Relaxed structures: Fm-3m BaO(100) on Pnma La2TiO5(100)

3 cells of BaO(100) on 1 of La2TiO5(100), with [011] along [010]; the film is strained by +0.5% and −2.8% in the plane and +1.0% along its normal. The learned potential PET-MAD placed the film on the substrate, for up to three pairs of terminations. DFT then relaxed up to 6 Å on each side of the interface, with the rest of the substrate held and the rest of the film rigid, and the same atoms of each slab alone.

The interface (21 Ba, 16 La, 61 O and 8 Ti atoms), relaxed in r2SCAN+rVV10:
106
Lattice="3.9194 0 0 0 11.378 0 0 0 53.76" pbc="T T F"
O 1.032 2.656 7.151
O 2.152 6.862 7.153
La 1.006 8.632 7.854
La 1.021 4.947 8.004
Ti 1.013 1.663 8.568
O 1.003 11.027 8.771
O 2.96 1.522 9.153
O 2.921 8.739 9.154
O 2.931 5.195 9.398
O 0.915 7.019 9.615
O 0.998 3.172 9.715
Ti 2.892 6.992 9.989
La 2.953 10.841 10.401
La 2.953 3.267 11.005
O 2.911 7.204 11.735
O 0.986 10.202 11.865
O 2.939 1.163 12.119
O 0.98 3.755 12.435
La 0.98 8.131 13.079
La 0.98 0.696 13.52
Ti 0.98 4.234 14.154
O 2.939 8.293 14.435
O 0.98 6.08 14.521
O 2.939 4.272 14.64
O 0.98 9.961 14.911
O 2.939 0.391 15.03
O 0.98 2.604 15.116
Ti 2.939 9.923 15.397
La 2.939 6.385 16.031
La 2.939 2.442 16.472
O 2.939 9.444 17.116
O 0.98 6.853 17.432
O 2.939 4.526 17.617
O 0.98 1.934 17.933
La 0.98 8.936 18.577
La 0.98 4.993 19.018
Ti 0.98 1.455 19.652
O 2.939 8.774 19.933
O 0.98 10.988 20.02
O 2.939 1.417 20.139
O 0.98 7.106 20.409
O 2.939 5.298 20.528
O 0.98 3.085 20.614
Ti 2.939 7.144 20.895
La 2.939 10.682 21.529
La 2.939 3.247 21.97
O 2.939 7.623 22.614
O 0.981 10.198 22.897
O 2.941 1.133 23.209
O 0.978 4.068 23.343
La 0.98 8.082 23.997
La 0.983 0.542 24.587
Ti 0.977 4.366 25.109
O 2.939 8.248 25.32
O 2.937 4.376 25.424
O 0.979 6.235 25.529
O 0.979 2.545 25.81
O 0.98 9.858 25.953
O 2.94 0.307 26.35
Ti 2.965 9.722 26.438
La 2.939 6.314 26.991
La 2.938 2.666 27.159
O 0.972 4.552 27.493
O 2.965 8.752 27.917
O 2.929 2.547 29.528
O 2.927 6.321 29.597
Ba 1.003 8.434 29.728
Ba 0.97 0.584 29.892
Ba 0.972 4.544 29.964
O 2.925 10.37 30.321
O 0.976 0.799 32.659
Ba 2.935 2.588 32.706
Ba 2.94 6.427 32.667
O 0.981 8.217 32.662
O 0.979 4.495 32.764
Ba 2.944 10.165 32.759
Ba 0.979 0.716 35.487
O 2.939 2.612 35.487
Ba 0.979 4.508 35.487
O 2.939 6.404 35.487
Ba 0.979 8.301 35.487
O 2.939 10.197 35.487
O 0.979 0.716 38.273
Ba 2.939 2.612 38.273
O 0.979 4.508 38.273
Ba 2.939 6.404 38.273
O 0.979 8.301 38.273
Ba 2.939 10.197 38.273
Ba 0.979 0.716 41.058
O 2.939 2.612 41.058
Ba 0.979 4.508 41.058
O 2.939 6.404 41.058
Ba 0.979 8.301 41.058
O 2.939 10.197 41.058
O 0.973 0.722 43.92
Ba 2.94 2.616 43.858
O 0.973 4.514 43.92
Ba 2.94 6.409 43.858
O 0.973 8.307 43.92
Ba 2.94 10.201 43.858
O 2.935 2.606 46.463
O 2.935 6.399 46.463
O 2.935 10.191 46.463
Ba 0.979 0.715 46.615
Ba 0.979 4.508 46.615
Ba 0.979 8.3 46.615

The strained slab of Fm-3m BaO(100) alone (21 Ba and 21 O atoms), relaxed in r2SCAN+rVV10:
42
Lattice="3.9194 0 0 0 11.378 0 0 0 30.24" pbc="T T F"
Ba 0.98 0.706 6.785
Ba 0.98 4.498 6.785
Ba 0.98 8.291 6.785
O 2.939 2.6 6.932
O 2.939 6.393 6.932
O 2.939 10.186 6.932
O 0.98 0.706 9.451
Ba 2.94 2.602 9.539
O 0.98 4.499 9.451
Ba 2.94 6.394 9.539
O 0.98 8.292 9.451
Ba 2.94 10.187 9.539
Ba 0.981 0.705 12.335
O 2.941 2.602 12.335
Ba 0.981 4.498 12.335
O 2.941 6.394 12.335
Ba 0.981 8.29 12.335
O 2.941 10.187 12.335
O 0.981 0.705 15.12
Ba 2.941 2.602 15.12
O 0.981 4.498 15.12
Ba 2.941 6.394 15.12
O 0.981 8.29 15.12
Ba 2.941 10.187 15.12
Ba 0.981 0.705 17.905
O 2.941 2.602 17.905
Ba 0.981 4.498 17.905
O 2.941 6.394 17.905
Ba 0.981 8.29 17.905
O 2.941 10.187 17.905
Ba 2.942 2.606 20.705
Ba 2.942 6.399 20.705
Ba 2.942 10.191 20.705
O 0.975 0.711 20.767
O 0.975 4.504 20.767
O 0.975 8.297 20.767
O 2.937 2.596 23.31
O 2.937 6.388 23.31
O 2.937 10.181 23.31
Ba 0.98 0.705 23.462
Ba 0.98 4.497 23.462
Ba 0.98 8.29 23.462
